Relaxed structures from a DFT study of Co at the Σ13 (31-40)[0001] symmetric tilt grain boundary in hcp Ru

They can include metastable forms and reference structures, such as a clean host or a free molecule. Learned potentials proposed many of the starting structures, and made any amorphous part.

A periodic cell (CoRu143, net moment 1.9 μB), relaxed in r2SCAN with the first 24 atoms held:
144
Lattice="8.5247 0 0 4.2623 9.7498 0 0 0 23.9904" pbc="T T T"
Ru 3.197 2.252 0.565
Ru 7.459 2.252 0.565
Ru 5.328 8.077 0.669
Ru 9.591 8.077 0.669
Ru 7.459 9.561 0.87
Ru 11.722 9.561 0.87
Ru 5.328 5.434 0.982
Ru 9.591 5.434 0.982
Ru 3.197 6.902 1.822
Ru 7.459 6.902 1.822
Ru 5.328 2.799 1.96
Ru 9.591 2.799 1.96
Ru 5.328 7.674 22.031
Ru 9.591 7.674 22.031
Ru 3.197 2.027 22.169
Ru 7.459 2.027 22.169
Ru 1.066 0.559 23.008
Ru 5.328 0.559 23.008
Ru 3.197 4.686 23.12
Ru 7.459 4.686 23.12
Ru 5.328 3.202 23.321
Ru 9.591 3.202 23.321
Ru 3.197 7.127 23.426
Ru 7.459 7.127 23.426
Ru 3.197 4.314 2.216
Ru 7.46 4.313 2.217
Ru 1.066 0.194 2.48
Ru 5.328 0.194 2.48
Ru 3.198 1.64 3.042
Ru 7.46 1.64 3.041
Ru 5.328 7.29 3.236
Ru 9.591 7.289 3.236
Ru 7.46 8.796 3.576
Ru 11.722 8.796 3.574
Ru 5.329 4.686 3.744
Ru 9.592 4.686 3.744
Ru 3.198 6.154 4.321
Ru 7.46 6.155 4.322
Ru 1.066 2.055 4.532
Ru 5.329 2.055 4.532
Ru 3.198 3.558 4.862
Ru 7.46 3.558 4.862
Ru 5.331 9.194 5.076
Ru 9.59 9.193 5.076
Ru 3.198 0.929 5.621
Ru 7.46 0.926 5.626
Ru 5.329 6.56 5.819
Ru 9.59 6.559 5.819
Ru 7.461 8.064 6.176
Ru 11.723 8.065 6.17
Ru 5.329 3.953 6.375
Ru 9.593 3.953 6.375
Ru 3.198 5.439 6.927
Ru 7.46 5.433 6.922
Ru 1.069 1.324 7.131
Ru 5.327 1.324 7.132
Ru 3.199 2.827 7.466
Ru 7.461 2.825 7.464
Ru 5.332 8.471 7.667
Ru 9.588 8.471 7.667
Ru 3.198 0.192 8.25
Ru 7.46 0.19 8.222
Ru 5.329 5.83 8.426
Ru 9.592 5.831 8.426
Ru 7.461 7.335 8.769
Ru 11.723 7.346 8.758
Ru 5.329 3.241 8.96
Ru 9.592 3.241 8.96
Ru 3.199 4.684 9.525
Ru 7.461 4.671 9.522
Ru 1.078 0.542 9.771
Ru 5.319 0.543 9.771
Ru 3.199 2.075 10.037
Ru 7.462 2.053 10.037
Ru 5.336 7.741 10.177
Ru 9.587 7.74 10.177
Co 11.722 9.163 10.923
Ru 7.462 9.192 11.001
Ru 5.333 5.053 11.128
Ru 9.589 5.053 11.128
Ru 7.46 6.537 11.336
Ru 3.198 6.558 11.318
Ru 5.33 2.605 11.428
Ru 9.594 2.604 11.428
Ru 5.33 7.485 12.565
Ru 9.591 7.485 12.565
Ru 7.461 1.638 12.652
Ru 3.199 1.66 12.664
Ru 1.079 0.145 12.872
Ru 5.319 0.146 12.87
Ru 3.197 4.296 12.972
Ru 7.459 4.296 12.978
Ru 5.329 2.834 13.814
Ru 9.592 2.834 13.814
Ru 3.198 6.944 13.945
Ru 7.461 6.939 13.956
Ru 5.328 5.42 14.21
Ru 9.593 5.42 14.21
Ru 7.461 9.546 14.484
Ru 11.723 9.549 14.48
Ru 5.329 8.102 15.039
Ru 9.592 8.103 15.039
Ru 3.198 2.454 15.227
Ru 7.46 2.455 15.226
Ru 1.065 0.949 15.571
Ru 5.33 0.949 15.571
Ru 3.198 5.059 15.739
Ru 7.46 5.056 15.739
Ru 5.328 3.588 16.315
Ru 9.592 3.588 16.316
Ru 7.46 7.689 16.53
Ru 11.723 7.689 16.529
Ru 5.328 6.185 16.857
Ru 9.591 6.185 16.857
Ru 3.197 0.552 17.072
Ru 7.46 0.55 17.072
Ru 5.329 8.818 17.618
Ru 9.591 8.818 17.618
Ru 3.198 3.184 17.814
Ru 7.46 3.185 17.812
Ru 1.067 1.679 18.172
Ru 5.329 1.679 18.171
Ru 3.198 5.795 18.368
Ru 7.46 5.795 18.369
Ru 5.33 4.312 18.913
Ru 9.592 4.313 18.913
Ru 7.46 8.427 19.13
Ru 11.723 8.427 19.129
Ru 5.329 6.923 19.459
Ru 9.591 6.924 19.459
Ru 3.197 1.276 19.669
Ru 7.46 1.277 19.669
Ru 5.329 9.558 20.247
Ru 9.591 9.558 20.247
Ru 3.198 3.918 20.414
Ru 7.46 3.917 20.413
Ru 1.066 2.412 20.755
Ru 5.329 2.411 20.754
Ru 3.197 6.511 20.95
Ru 7.459 6.512 20.95
Ru 5.329 5.066 21.509
Ru 9.59 5.066 21.509
Ru 7.46 9.188 21.775
Ru 11.722 9.188 21.774

A slab (CoRu143, net moment 5.1 μB), relaxed in r2SCAN with the first 24 atoms held:
144
Lattice="8.5247 0 0 4.2623 9.7498 0 0 0 35.93" pbc="T T F"
Ru 5.33 7.684 16.009
Ru 9.592 7.684 16.009
Ru 3.198 2.045 16.14
Ru 7.461 2.045 16.14
Ru 1.067 0.569 16.972
Ru 5.33 0.569 16.972
Ru 3.198 4.705 17.089
Ru 7.461 4.705 17.089
Ru 5.33 3.214 17.297
Ru 9.592 3.214 17.297
Ru 3.198 7.139 17.406
Ru 7.461 7.139 17.406
Ru 3.198 2.265 18.526
Ru 7.461 2.265 18.526
Ru 5.33 8.091 18.634
Ru 9.592 8.091 18.634
Ru 7.461 9.581 18.842
Ru 11.723 9.581 18.842
Ru 5.33 5.447 18.957
Ru 9.592 5.447 18.957
Ru 3.198 6.922 19.791
Ru 7.461 6.922 19.791
Ru 5.33 2.812 19.922
Ru 9.592 2.812 19.922
Ru 5.328 7.522 6.499
Ru 9.59 7.522 6.499
Ru 3.197 1.687 6.699
Ru 7.46 1.689 6.699
Ru 1.067 0.051 7.059
Ru 5.328 0.05 7.059
Ru 3.198 4.258 7.246
Ru 7.46 4.259 7.247
Ru 5.329 2.834 7.649
Ru 9.591 2.834 7.649
Ru 3.197 6.953 7.861
Ru 7.459 6.952 7.862
Ru 5.329 5.445 8.272
Ru 9.592 5.445 8.272
Ru 7.46 9.542 8.494
Ru 11.722 9.542 8.494
Ru 5.328 8.072 8.981
Ru 9.591 8.072 8.981
Ru 3.198 2.462 9.141
Ru 7.46 2.462 9.141
Ru 1.067 0.969 9.568
Ru 5.329 0.969 9.568
Ru 3.198 5.079 9.764
Ru 7.461 5.079 9.763
Ru 5.329 3.585 10.224
Ru 9.591 3.585 10.224
Ru 7.46 7.689 10.482
Ru 11.723 7.688 10.481
Ru 5.33 6.185 10.864
Ru 9.592 6.186 10.864
Ru 3.198 0.563 11.078
Ru 7.46 0.563 11.078
Ru 5.328 8.827 11.577
Ru 9.591 8.827 11.578
Ru 3.198 3.193 11.772
Ru 7.46 3.193 11.772
Ru 1.067 1.683 12.152
Ru 5.329 1.683 12.152
Ru 3.198 5.81 12.366
Ru 7.46 5.81 12.367
Ru 5.328 4.322 12.872
Ru 9.591 4.322 12.872
Ru 7.46 8.441 13.09
Ru 11.722 8.441 13.09
Ru 5.329 6.936 13.441
Ru 9.592 6.936 13.441
Ru 3.198 1.294 13.648
Ru 7.46 1.294 13.648
Ru 5.329 9.572 14.221
Ru 9.591 9.572 14.221
Ru 3.198 3.932 14.377
Ru 7.46 3.932 14.377
Ru 1.067 2.425 14.729
Ru 5.33 2.425 14.73
Ru 3.198 6.528 14.931
Ru 7.46 6.528 14.93
Ru 5.329 5.077 15.479
Ru 9.592 5.077 15.479
Ru 7.461 9.199 15.752
Ru 11.723 9.199 15.752
Ru 3.198 4.327 20.179
Ru 7.461 4.327 20.18
Ru 1.067 0.205 20.451
Ru 5.329 0.206 20.452
Ru 3.198 1.656 21.001
Ru 7.46 1.656 21.001
Ru 5.33 7.302 21.202
Ru 9.592 7.301 21.202
Ru 7.461 8.81 21.553
Ru 11.721 8.81 21.553
Ru 5.329 4.698 21.708
Ru 9.592 4.699 21.71
Ru 3.197 6.17 22.283
Ru 7.461 6.169 22.283
Ru 1.067 2.065 22.491
Ru 5.329 2.064 22.49
Ru 3.196 3.569 22.842
Ru 7.462 3.569 22.842
Ru 5.328 9.199 23.055
Ru 9.591 9.198 23.061
Ru 3.196 0.938 23.562
Ru 7.462 0.938 23.563
Ru 5.329 6.564 23.779
Ru 9.592 6.559 23.774
Ru 7.459 8.069 24.155
Ru 11.724 8.069 24.156
Ru 9.591 3.943 24.374
Ru 5.329 3.955 24.355
Ru 3.197 5.439 24.854
Ru 7.461 5.439 24.854
Ru 1.067 1.314 25.075
Ru 5.329 1.313 25.064
Ru 3.199 2.819 25.457
Ru 7.46 2.819 25.456
Ru 5.329 8.464 25.7
Ru 9.591 8.46 25.699
Ru 3.201 0.202 26.162
Ru 7.457 0.203 26.162
Ru 5.329 5.841 26.363
Ru 9.591 5.833 26.386
Ru 7.458 7.335 26.788
Ru 11.724 7.335 26.787
Ru 9.591 3.224 26.95
Ru 5.329 3.212 26.952
Ru 3.202 4.674 27.429
Ru 7.456 4.674 27.43
Ru 1.067 0.564 27.663
Ru 5.329 0.561 27.657
Ru 3.221 2.07 28.052
Ru 7.433 2.069 28.053
Ru 5.328 7.723 28.274
Ru 9.591 7.699 28.282
Ru 7.467 9.146 28.672
Ru 11.716 9.147 28.673
Ru 5.329 4.934 28.887
Ru 9.591 5.032 28.873
Ru 3.224 6.579 29.238
Ru 7.433 6.579 29.238
Ru 5.328 2.639 29.434
Co 9.589 2.552 29.364

A slab (CoRu143, net moment 5.3 μB), relaxed in r2SCAN with the first 24 atoms held:
144
Lattice="8.5247 0 0 4.2623 9.7498 0 0 0 35.93" pbc="T T F"
Ru 5.33 7.684 16.009
Ru 9.592 7.684 16.009
Ru 3.198 2.045 16.14
Ru 7.461 2.045 16.14
Ru 1.067 0.569 16.972
Ru 5.33 0.569 16.972
Ru 3.198 4.705 17.089
Ru 7.461 4.705 17.089
Ru 5.33 3.214 17.297
Ru 9.592 3.214 17.297
Ru 3.198 7.139 17.406
Ru 7.461 7.139 17.406
Ru 3.198 2.265 18.526
Ru 7.461 2.265 18.526
Ru 5.33 8.091 18.634
Ru 9.592 8.091 18.634
Ru 7.461 9.581 18.842
Ru 11.723 9.581 18.842
Ru 5.33 5.447 18.957
Ru 9.592 5.447 18.957
Ru 3.198 6.922 19.791
Ru 7.461 6.922 19.791
Ru 5.33 2.812 19.922
Ru 9.592 2.812 19.922
Ru 5.33 7.522 6.499
Ru 9.588 7.522 6.499
Ru 3.197 1.688 6.699
Ru 7.46 1.689 6.699
Ru 1.066 0.05 7.059
Ru 5.329 0.05 7.059
Ru 3.198 4.258 7.246
Ru 7.46 4.259 7.246
Ru 5.329 2.834 7.648
Ru 9.591 2.834 7.648
Ru 3.196 6.953 7.86
Ru 7.459 6.952 7.862
Ru 5.329 5.445 8.272
Ru 9.592 5.445 8.272
Ru 7.46 9.543 8.493
Ru 11.722 9.542 8.494
Ru 5.328 8.072 8.981
Ru 9.591 8.072 8.981
Ru 3.198 2.462 9.141
Ru 7.46 2.462 9.141
Ru 1.067 0.969 9.569
Ru 5.329 0.969 9.569
Ru 3.198 5.079 9.763
Ru 7.461 5.078 9.763
Ru 5.329 3.585 10.223
Ru 9.591 3.585 10.223
Ru 7.46 7.689 10.482
Ru 11.723 7.689 10.482
Ru 5.33 6.186 10.864
Ru 9.592 6.186 10.864
Ru 3.198 0.563 11.078
Ru 7.46 0.563 11.078
Ru 5.329 8.827 11.577
Ru 9.591 8.827 11.577
Ru 3.198 3.193 11.771
Ru 7.46 3.193 11.771
Ru 1.067 1.683 12.151
Ru 5.329 1.683 12.151
Ru 3.198 5.81 12.367
Ru 7.46 5.81 12.367
Ru 5.329 4.322 12.872
Ru 9.591 4.322 12.872
Ru 7.46 8.441 13.09
Ru 11.722 8.441 13.09
Ru 5.329 6.936 13.441
Ru 9.592 6.936 13.441
Ru 3.198 1.294 13.648
Ru 7.46 1.294 13.648
Ru 5.329 9.572 14.221
Ru 9.592 9.572 14.221
Ru 3.198 3.932 14.377
Ru 7.46 3.932 14.376
Ru 1.067 2.425 14.729
Ru 5.33 2.424 14.73
Ru 3.198 6.528 14.93
Ru 7.46 6.528 14.93
Ru 5.33 5.077 15.479
Ru 9.592 5.077 15.479
Ru 7.46 9.199 15.752
Ru 11.723 9.199 15.752
Ru 3.198 4.327 20.178
Ru 7.461 4.326 20.18
Ru 1.068 0.206 20.452
Ru 5.328 0.206 20.452
Ru 3.198 1.656 21.001
Ru 7.461 1.656 21.002
Ru 5.329 7.302 21.202
Ru 9.593 7.302 21.202
Ru 11.722 8.811 21.549
Ru 7.46 8.809 21.552
Ru 5.329 4.699 21.709
Ru 9.592 4.699 21.71
Ru 3.198 6.168 22.283
Ru 7.46 6.172 22.283
Ru 1.067 2.064 22.493
Ru 5.329 2.064 22.492
Ru 3.198 3.568 22.839
Ru 7.46 3.569 22.841
Ru 5.331 9.2 23.058
Ru 9.589 9.2 23.058
Ru 3.198 0.94 23.567
Ru 7.46 0.937 23.572
Ru 5.333 6.562 23.779
Ru 9.588 6.562 23.779
Ru 7.46 8.07 24.162
Ru 11.723 8.071 24.153
Ru 5.326 3.956 24.353
Ru 9.593 3.956 24.353
Ru 3.198 5.448 24.863
Ru 7.46 5.441 24.854
Ru 1.069 1.315 25.07
Ru 5.328 1.314 25.07
Ru 3.198 2.82 25.449
Ru 7.46 2.817 25.448
Ru 5.33 8.463 25.698
Ru 9.59 8.463 25.698
Ru 7.46 0.203 26.137
Ru 3.198 0.208 26.18
Ru 5.332 5.847 26.364
Ru 9.588 5.847 26.364
Ru 7.46 7.34 26.801
Ru 11.722 7.336 26.751
Ru 5.326 3.203 26.947
Ru 9.594 3.202 26.947
Ru 3.197 4.674 27.446
Ru 7.46 4.66 27.443
Ru 1.062 0.551 27.672
Ru 5.334 0.552 27.672
Ru 3.197 2.075 28.072
Ru 7.459 2.075 28.06
Ru 5.31 7.723 28.277
Ru 9.61 7.725 28.276
Co 11.722 9.162 28.606
Ru 7.46 9.123 28.68
Ru 5.339 4.928 28.87
Ru 9.581 4.928 28.87
Ru 3.197 6.59 29.217
Ru 7.46 6.551 29.236
Ru 5.329 2.647 29.426
Ru 9.589 2.647 29.426

A slab (CoRu143, net moment 3.2 μB), relaxed in r2SCAN with the first 24 atoms held:
144
Lattice="8.5247 0 0 4.2623 9.7498 0 0 0 35.93" pbc="T T F"
Ru 5.33 7.684 16.009
Ru 9.592 7.684 16.009
Ru 3.198 2.045 16.14
Ru 7.461 2.045 16.14
Ru 1.067 0.569 16.972
Ru 5.33 0.569 16.972
Ru 3.198 4.705 17.089
Ru 7.461 4.705 17.089
Ru 5.33 3.214 17.297
Ru 9.592 3.214 17.297
Ru 3.198 7.139 17.406
Ru 7.461 7.139 17.406
Ru 3.198 2.265 18.526
Ru 7.461 2.265 18.526
Ru 5.33 8.091 18.634
Ru 9.592 8.091 18.634
Ru 7.461 9.581 18.842
Ru 11.723 9.581 18.842
Ru 5.33 5.447 18.957
Ru 9.592 5.447 18.957
Ru 3.198 6.922 19.791
Ru 7.461 6.922 19.791
Ru 5.33 2.812 19.922
Ru 9.592 2.812 19.922
Ru 5.328 7.523 6.499
Ru 9.591 7.523 6.499
Ru 3.197 1.689 6.699
Ru 7.46 1.689 6.699
Ru 1.066 0.051 7.06
Ru 5.329 0.051 7.06
Ru 3.198 4.259 7.247
Ru 7.46 4.259 7.246
Ru 5.329 2.835 7.649
Ru 9.591 2.835 7.649
Ru 3.196 6.954 7.861
Ru 7.459 6.954 7.861
Ru 5.329 5.446 8.272
Ru 9.592 5.446 8.272
Ru 7.46 9.543 8.494
Ru 11.722 9.543 8.494
Ru 5.329 8.073 8.981
Ru 9.591 8.073 8.981
Ru 3.198 2.462 9.141
Ru 7.46 2.462 9.141
Ru 1.067 0.969 9.569
Ru 5.329 0.969 9.569
Ru 3.198 5.079 9.763
Ru 7.461 5.079 9.763
Ru 5.329 3.586 10.224
Ru 9.591 3.586 10.223
Ru 7.46 7.689 10.482
Ru 11.723 7.689 10.482
Ru 5.329 6.186 10.864
Ru 9.592 6.186 10.864
Ru 3.198 0.563 11.078
Ru 7.46 0.563 11.078
Ru 5.329 8.828 11.577
Ru 9.591 8.828 11.577
Ru 3.198 3.193 11.771
Ru 7.46 3.193 11.771
Ru 1.067 1.683 12.152
Ru 5.329 1.683 12.152
Ru 3.198 5.811 12.367
Ru 7.46 5.811 12.367
Ru 5.329 4.323 12.872
Ru 9.591 4.323 12.872
Ru 7.46 8.441 13.09
Ru 11.722 8.441 13.09
Ru 5.329 6.937 13.441
Ru 9.592 6.937 13.441
Ru 3.198 1.294 13.648
Ru 7.46 1.294 13.648
Ru 5.329 9.572 14.222
Ru 9.592 9.572 14.222
Ru 3.198 3.932 14.377
Ru 7.46 3.932 14.377
Ru 1.067 2.425 14.729
Ru 5.33 2.425 14.73
Ru 3.198 6.528 14.93
Ru 7.46 6.528 14.93
Ru 5.329 5.077 15.479
Ru 9.592 5.077 15.479
Ru 7.46 9.199 15.753
Ru 11.723 9.199 15.753
Ru 3.198 4.327 20.179
Ru 7.46 4.327 20.177
Ru 1.067 0.204 20.454
Ru 5.329 0.204 20.454
Ru 3.198 1.656 21.002
Ru 7.46 1.655 21.003
Ru 5.329 7.303 21.201
Ru 9.592 7.303 21.201
Ru 7.46 8.81 21.555
Ru 11.722 8.809 21.552
Ru 5.329 4.699 21.71
Ru 9.591 4.699 21.71
Ru 3.198 6.172 22.282
Ru 7.46 6.171 22.282
Ru 1.067 2.064 22.491
Ru 5.329 2.063 22.491
Ru 3.198 3.566 22.84
Ru 7.46 3.568 22.841
Ru 5.326 9.198 23.06
Ru 9.593 9.198 23.06
Ru 3.198 0.937 23.562
Ru 7.46 0.936 23.564
Ru 5.332 6.559 23.777
Ru 9.588 6.559 23.778
Ru 7.46 8.071 24.162
Ru 11.722 8.07 24.178
Ru 5.329 3.954 24.353
Ru 9.59 3.954 24.353
Ru 3.198 5.436 24.852
Ru 7.46 5.439 24.854
Ru 1.066 1.312 25.067
Ru 5.33 1.312 25.067
Ru 7.46 2.816 25.448
Ru 3.198 2.819 25.454
Ru 5.331 8.463 25.713
Ru 9.588 8.462 25.713
Ru 3.198 0.206 26.171
Ru 7.46 0.207 26.177
Ru 5.329 5.849 26.355
Ru 9.59 5.849 26.356
Ru 11.722 7.334 26.745
Ru 7.46 7.344 26.795
Ru 5.327 3.195 26.953
Ru 9.592 3.195 26.953
Ru 3.197 4.662 27.418
Ru 7.459 4.667 27.429
Ru 1.072 0.578 27.661
Ru 5.324 0.579 27.662
Ru 3.196 2.078 28.076
Ru 7.459 2.076 28.078
Ru 5.316 7.692 28.286
Ru 9.603 7.692 28.286
Ru 7.46 9.138 28.679
Ru 11.722 9.128 28.68
Ru 5.356 4.946 28.859
Ru 9.564 4.947 28.858
Co 3.198 6.507 29.157
Ru 7.459 6.571 29.232
Ru 5.327 2.663 29.434
Ru 9.591 2.663 29.433

A slab (CoRu143, net moment 1.6 μB), relaxed in r2SCAN with the first 24 atoms held:
144
Lattice="8.5247 0 0 4.2623 9.7498 0 0 0 35.93" pbc="T T F"
Ru 5.33 7.684 16.009
Ru 9.592 7.684 16.009
Ru 3.198 2.045 16.14
Ru 7.461 2.045 16.14
Ru 1.067 0.569 16.972
Ru 5.33 0.569 16.972
Ru 3.198 4.705 17.089
Ru 7.461 4.705 17.089
Ru 5.33 3.214 17.297
Ru 9.592 3.214 17.297
Ru 3.198 7.139 17.406
Ru 7.461 7.139 17.406
Ru 3.198 2.265 18.526
Ru 7.461 2.265 18.526
Ru 5.33 8.091 18.634
Ru 9.592 8.091 18.634
Ru 7.461 9.581 18.842
Ru 11.723 9.581 18.842
Ru 5.33 5.447 18.957
Ru 9.592 5.447 18.957
Ru 3.198 6.922 19.791
Ru 7.461 6.922 19.791
Ru 5.33 2.812 19.922
Ru 9.592 2.812 19.922
Ru 5.328 7.522 6.499
Ru 9.591 7.522 6.499
Ru 3.197 1.688 6.699
Ru 7.46 1.688 6.699
Ru 1.067 0.05 7.059
Ru 5.329 0.05 7.059
Ru 3.198 4.258 7.246
Ru 7.46 4.258 7.246
Ru 5.329 2.834 7.648
Ru 9.591 2.834 7.648
Ru 3.196 6.953 7.861
Ru 7.459 6.953 7.861
Ru 5.33 5.445 8.272
Ru 9.592 5.445 8.272
Ru 7.46 9.542 8.494
Ru 11.722 9.542 8.493
Ru 5.329 8.072 8.981
Ru 9.591 8.072 8.981
Ru 3.198 2.462 9.141
Ru 7.46 2.462 9.141
Ru 1.067 0.969 9.569
Ru 5.329 0.969 9.569
Ru 3.198 5.079 9.763
Ru 7.461 5.079 9.763
Ru 5.329 3.585 10.223
Ru 9.591 3.585 10.223
Ru 7.46 7.689 10.482
Ru 11.723 7.689 10.482
Ru 5.329 6.185 10.864
Ru 9.592 6.185 10.864
Ru 3.198 0.563 11.078
Ru 7.46 0.563 11.078
Ru 5.329 8.827 11.577
Ru 9.591 8.827 11.577
Ru 3.198 3.193 11.771
Ru 7.46 3.193 11.771
Ru 1.067 1.683 12.151
Ru 5.329 1.683 12.151
Ru 3.198 5.81 12.367
Ru 7.46 5.81 12.367
Ru 5.329 4.322 12.872
Ru 9.591 4.322 12.872
Ru 7.46 8.441 13.09
Ru 11.722 8.441 13.09
Ru 5.329 6.936 13.441
Ru 9.592 6.936 13.441
Ru 3.198 1.294 13.648
Ru 7.46 1.294 13.648
Ru 5.329 9.572 14.221
Ru 9.592 9.572 14.221
Ru 3.198 3.932 14.377
Ru 7.46 3.932 14.376
Ru 1.067 2.424 14.729
Ru 5.33 2.424 14.73
Ru 3.198 6.528 14.93
Ru 7.46 6.528 14.93
Ru 5.33 5.077 15.479
Ru 9.591 5.077 15.479
Ru 7.46 9.199 15.752
Ru 11.723 9.199 15.752
Ru 3.198 4.327 20.179
Ru 7.46 4.326 20.18
Ru 1.068 0.206 20.452
Ru 5.328 0.206 20.452
Ru 3.198 1.656 21.002
Ru 7.46 1.656 21.002
Ru 5.329 7.301 21.201
Ru 9.593 7.301 21.202
Ru 11.722 8.811 21.549
Ru 7.46 8.809 21.553
Ru 5.329 4.699 21.71
Ru 9.591 4.699 21.71
Ru 3.198 6.167 22.282
Ru 7.46 6.171 22.283
Ru 1.066 2.063 22.493
Ru 5.33 2.062 22.492
Ru 3.198 3.567 22.839
Ru 7.46 3.568 22.842
Ru 5.331 9.199 23.058
Ru 9.589 9.199 23.058
Ru 3.198 0.939 23.567
Ru 7.46 0.936 23.573
Ru 5.332 6.561 23.779
Ru 9.589 6.561 23.779
Ru 7.46 8.069 24.162
Ru 11.723 8.07 24.153
Ru 5.327 3.956 24.353
Ru 9.593 3.956 24.353
Ru 3.197 5.448 24.863
Ru 7.46 5.442 24.854
Ru 1.069 1.315 25.07
Ru 5.327 1.315 25.069
Ru 7.46 2.817 25.45
Ru 3.198 2.819 25.451
Ru 5.329 8.462 25.698
Ru 9.591 8.462 25.698
Ru 7.46 0.201 26.131
Ru 3.198 0.207 26.178
Ru 5.331 5.847 26.364
Ru 9.589 5.847 26.364
Ru 7.46 7.343 26.797
Ru 11.723 7.34 26.754
Ru 5.326 3.201 26.948
Ru 9.593 3.2 26.948
Ru 3.197 4.667 27.447
Ru 7.46 4.66 27.442
Ru 1.061 0.551 27.672
Ru 5.335 0.552 27.673
Ru 3.197 2.073 28.072
Ru 7.459 2.074 28.064
Ru 5.316 7.722 28.28
Ru 9.604 7.724 28.279
Co 11.722 9.149 28.607
Ru 7.46 9.124 28.683
Ru 5.339 4.922 28.871
Ru 9.581 4.922 28.871
Ru 3.197 6.58 29.208
Ru 7.46 6.556 29.233
Ru 5.332 2.647 29.425
Ru 9.586 2.647 29.425

A slab (CoRu143, net moment 1.4 μB), relaxed in r2SCAN with the first 24 atoms held:
144
Lattice="8.5247 0 0 4.2623 9.7498 0 0 0 35.93" pbc="T T F"
Ru 5.33 7.684 16.009
Ru 9.592 7.684 16.009
Ru 3.198 2.045 16.14
Ru 7.461 2.045 16.14
Ru 1.067 0.569 16.972
Ru 5.33 0.569 16.972
Ru 3.198 4.705 17.089
Ru 7.461 4.705 17.089
Ru 5.33 3.214 17.297
Ru 9.592 3.214 17.297
Ru 3.198 7.139 17.406
Ru 7.461 7.139 17.406
Ru 3.198 2.265 18.526
Ru 7.461 2.265 18.526
Ru 5.33 8.091 18.634
Ru 9.592 8.091 18.634
Ru 7.461 9.581 18.842
Ru 11.723 9.581 18.842
Ru 5.33 5.447 18.957
Ru 9.592 5.447 18.957
Ru 3.198 6.922 19.791
Ru 7.461 6.922 19.791
Ru 5.33 2.812 19.922
Ru 9.592 2.812 19.922
Ru 5.327 7.522 6.499
Ru 9.591 7.522 6.499
Ru 3.197 1.688 6.699
Ru 7.46 1.688 6.699
Ru 1.067 0.05 7.06
Ru 5.329 0.05 7.06
Ru 3.198 4.258 7.246
Ru 7.46 4.258 7.246
Ru 5.329 2.834 7.648
Ru 9.591 2.834 7.648
Ru 3.197 6.953 7.862
Ru 7.459 6.953 7.861
Ru 5.33 5.445 8.272
Ru 9.592 5.445 8.272
Ru 7.46 9.542 8.494
Ru 11.722 9.542 8.493
Ru 5.329 8.072 8.981
Ru 9.591 8.072 8.981
Ru 3.198 2.462 9.141
Ru 7.46 2.462 9.141
Ru 1.067 0.969 9.569
Ru 5.329 0.969 9.569
Ru 3.198 5.079 9.763
Ru 7.461 5.079 9.763
Ru 5.329 3.585 10.223
Ru 9.591 3.585 10.223
Ru 7.46 7.689 10.482
Ru 11.723 7.689 10.482
Ru 5.329 6.185 10.864
Ru 9.592 6.186 10.864
Ru 3.198 0.563 11.078
Ru 7.46 0.563 11.078
Ru 5.329 8.827 11.577
Ru 9.591 8.827 11.577
Ru 3.198 3.193 11.771
Ru 7.46 3.193 11.771
Ru 1.067 1.683 12.152
Ru 5.329 1.683 12.152
Ru 3.198 5.81 12.367
Ru 7.46 5.81 12.366
Ru 5.329 4.322 12.872
Ru 9.591 4.322 12.872
Ru 7.46 8.441 13.09
Ru 11.722 8.441 13.09
Ru 5.329 6.936 13.441
Ru 9.592 6.936 13.441
Ru 3.198 1.294 13.648
Ru 7.46 1.294 13.648
Ru 5.329 9.572 14.221
Ru 9.592 9.572 14.221
Ru 3.198 3.932 14.377
Ru 7.46 3.932 14.377
Ru 1.067 2.425 14.729
Ru 5.33 2.425 14.73
Ru 3.198 6.528 14.93
Ru 7.46 6.528 14.93
Ru 5.329 5.077 15.479
Ru 9.592 5.077 15.479
Ru 7.46 9.199 15.752
Ru 11.723 9.199 15.752
Ru 3.198 4.326 20.18
Ru 7.461 4.327 20.18
Ru 1.067 0.205 20.451
Ru 5.329 0.206 20.453
Ru 3.198 1.656 21.001
Ru 7.46 1.656 21.001
Ru 5.33 7.303 21.202
Ru 9.592 7.301 21.202
Ru 7.461 8.81 21.553
Ru 11.721 8.81 21.553
Ru 5.329 4.699 21.707
Ru 9.592 4.7 21.709
Ru 3.197 6.17 22.283
Ru 7.461 6.17 22.283
Ru 1.067 2.065 22.491
Ru 5.329 2.064 22.49
Ru 3.196 3.569 22.842
Ru 7.462 3.569 22.842
Ru 5.329 9.199 23.055
Ru 9.591 9.198 23.061
Ru 3.196 0.938 23.562
Ru 7.462 0.938 23.563
Ru 5.329 6.564 23.778
Ru 9.592 6.559 23.776
Ru 7.459 8.069 24.156
Ru 11.724 8.069 24.156
Ru 9.591 3.942 24.375
Ru 5.329 3.954 24.357
Ru 3.198 5.439 24.853
Ru 7.46 5.439 24.853
Ru 1.067 1.314 25.076
Ru 5.329 1.315 25.065
Ru 3.198 2.819 25.457
Ru 7.46 2.819 25.456
Ru 5.329 8.464 25.702
Ru 9.591 8.462 25.699
Ru 3.201 0.204 26.163
Ru 7.457 0.205 26.163
Ru 5.329 5.842 26.362
Ru 9.591 5.839 26.381
Ru 7.46 7.334 26.788
Ru 11.723 7.333 26.787
Ru 9.59 3.229 26.944
Ru 5.329 3.21 26.951
Ru 3.201 4.675 27.429
Ru 7.456 4.676 27.43
Ru 1.067 0.563 27.668
Ru 5.329 0.561 27.658
Ru 3.22 2.07 28.052
Ru 7.433 2.07 28.052
Ru 5.328 7.723 28.274
Ru 9.591 7.696 28.283
Ru 7.466 9.145 28.672
Ru 11.717 9.145 28.672
Ru 5.329 4.936 28.886
Ru 9.591 5.008 28.874
Ru 3.221 6.578 29.24
Ru 7.436 6.578 29.239
Co 9.588 2.521 29.376
Ru 5.328 2.645 29.436
